Relaxed surfaces of AgGaCd2Te4 (I-42m)

Miller indices refer to the conventional cell with roughly a = 6.4 Å, c = 12.7 Å. A slab's termination, or an adsorbate's site, needn't be the most stable one. Unless it was free, the lattice is the bulk crystal's, which may come from another functional.

A (110) slab (3 Ag, 6 Cd, 3 Ga and 12 Te atoms), relaxed in r2SCAN+rVV10 with the first 8 atoms held:
24
Lattice="7.7425 0 0 -2.4123 7.3571 0 0 0 25.8512" pbc="T T F"
Ga 0 0 11.743
Te 0.081 2.629 11.743
Ag 2.665 3.679 11.743
Te 2.858 6.461 11.743
Te -1.217 6.491 13.919
Cd 3.871 0 14.014
Cd -1.206 3.679 14.014
Te 3.861 2.812 14.109
Te 0.115 2.88 6.976
Te 2.629 6.35 6.976
Ag 7.31 0.313 7.82
Ga 2.294 3.947 7.784
Te 3.907 2.779 9.416
Cd -1.13 3.63 9.38
Cd 1.529 7.3 9.38
Te -1.169 6.456 9.621
Te 0.199 2.688 16.25
Ga 2.637 3.699 16.288
Te 2.838 6.331 16.25
Ag -2.132 7.154 16.505
Cd 3.366 0.147 17.911
Cd 6.239 4.113 17.911
Te 3.767 2.88 18.487
Te -1.306 6.556 19.072

A (102) slab (5 Ag, 10 Cd, 5 Ga and 20 Te atoms), relaxed in r2SCAN+rVV10:
40
Lattice="6.4241 0 0 0 17.9534 0 0 0 23.5982" pbc="T T F"
Te 4.727 2.283 6.881
Te 4.895 6.871 7.011
Te 4.924 11.015 7.24
Te 4.597 15.628 7.247
Ag 5.919 0.036 7.828
Cd 6.017 4.456 7.88
Ga 6.09 8.855 8.015
Cd 6.065 13.456 8.03
Cd 3.485 2.149 9.339
Ag 3.557 6.561 9.429
Te 1.772 17.825 9.384
Cd 3.264 11.111 9.548
Ga 3.299 15.695 9.482
Te 1.728 4.427 9.65
Te 1.682 8.769 9.59
Te 1.808 13.5 9.697
Cd 0.117 17.909 11.619
Te 4.813 15.661 11.67
Te 4.995 2.299 11.777
Ga 0.221 4.379 11.799
Te 4.995 6.46 11.821
Ag 6.372 13.356 11.799
Te 4.813 11.051 11.928
Cd 0.117 8.803 11.979
Te 1.728 4.332 13.948
Te 1.808 13.212 13.901
Cd 3.264 15.601 14.05
Te 1.682 17.943 14.008
Ga 3.299 11.017 14.116
Ag 3.557 2.198 14.169
Te 1.772 8.887 14.214
Cd 3.485 6.61 14.259
Cd 6.065 13.256 15.568
Ga 6.09 17.857 15.583
Cd 6.017 4.303 15.719
Ag 5.919 8.723 15.77
Te 4.597 11.084 16.351
Te 4.924 15.697 16.358
Te 4.895 1.887 16.587
Te 4.727 6.476 16.718

A (101) slab (6 Ag, 12 Cd, 6 Ga and 24 Te atoms), relaxed in r2SCAN+rVV10:
48
Lattice="6.4241 0 0 0 14.0896 0 0 0 31.5525" pbc="T T F"
Te 1.299 5.059 7.774
Te 4.447 11.845 7.843
Ag 6.367 13.538 8.374
Cd 2.985 3.512 9.131
Te 4.792 7.527 9.167
Cd 6.023 9.995 9.221
Te 1.982 0.746 9.385
Ga 0.09 5.695 9.936
Ga 3.289 12.637 10.05
Te 1.745 10.628 10.836
Te 5.067 3.62 10.863
Cd 0.093 1.254 11.44
Cd 3.303 8.297 11.404
Te 1.554 6.222 12.076
Te 4.833 13.2 12.108
Ag 3.232 4.145 12.895
Ag 0.05 11.114 12.997
Te 1.573 2.056 13.725
Te 4.763 9.058 13.714
Cd 0.029 6.892 14.335
Cd 3.256 13.976 14.32
Te 4.902 4.668 15.09
Te 1.737 11.733 15.108
Ga 0.032 2.663 15.78
Ga 3.244 9.684 15.772
Te 4.949 0.615 16.444
Te 1.69 7.679 16.463
Cd 3.241 5.455 17.218
Cd 0.044 12.46 17.232
Te 1.551 3.29 17.839
Te 4.785 10.291 17.828
Ag 3.262 1.233 18.556
Ag 0.02 8.202 18.658
Te 1.621 13.237 19.444
Te 4.766 6.125 19.477
Cd 0.091 4.05 20.148
Cd 3.305 11.093 20.112
Te 4.957 1.72 20.717
Te 1.855 8.727 20.69
Ga 0.076 13.8 21.503
Ga 3.302 6.652 21.616
Te 5.194 11.602 22.167
Cd 2.811 2.352 22.332
Te 1.58 4.82 22.385
Cd 6.197 8.835 22.421
Ag 3.155 12.899 23.179
Te 1.235 0.502 23.709
Te 4.511 7.289 23.778

A (001) slab (2 Ag, 4 Cd, 2 Ga and 8 Te atoms), relaxed in r2SCAN+rVV10:
16
Lattice="6.4241 0 0 0 6.4241 0 0 0 26.9398" pbc="T T F"
Te 4.421 1.49 8.752
Cd 0 3.212 8.78
Te 2.003 4.934 8.752
Ag 0 0 10.136
Ga 3.212 3.212 10.37
Te 1.581 1.702 11.808
Te 4.843 4.722 11.808
Cd 3.212 0 13.337
Cd 0 3.212 13.603
Te 4.793 1.51 15.132
Te 1.631 4.914 15.132
Ga 0 0 16.57
Ag 3.212 3.212 16.803
Cd 3.212 0 18.159
Te 1.209 1.722 18.187
Te 5.216 4.702 18.187
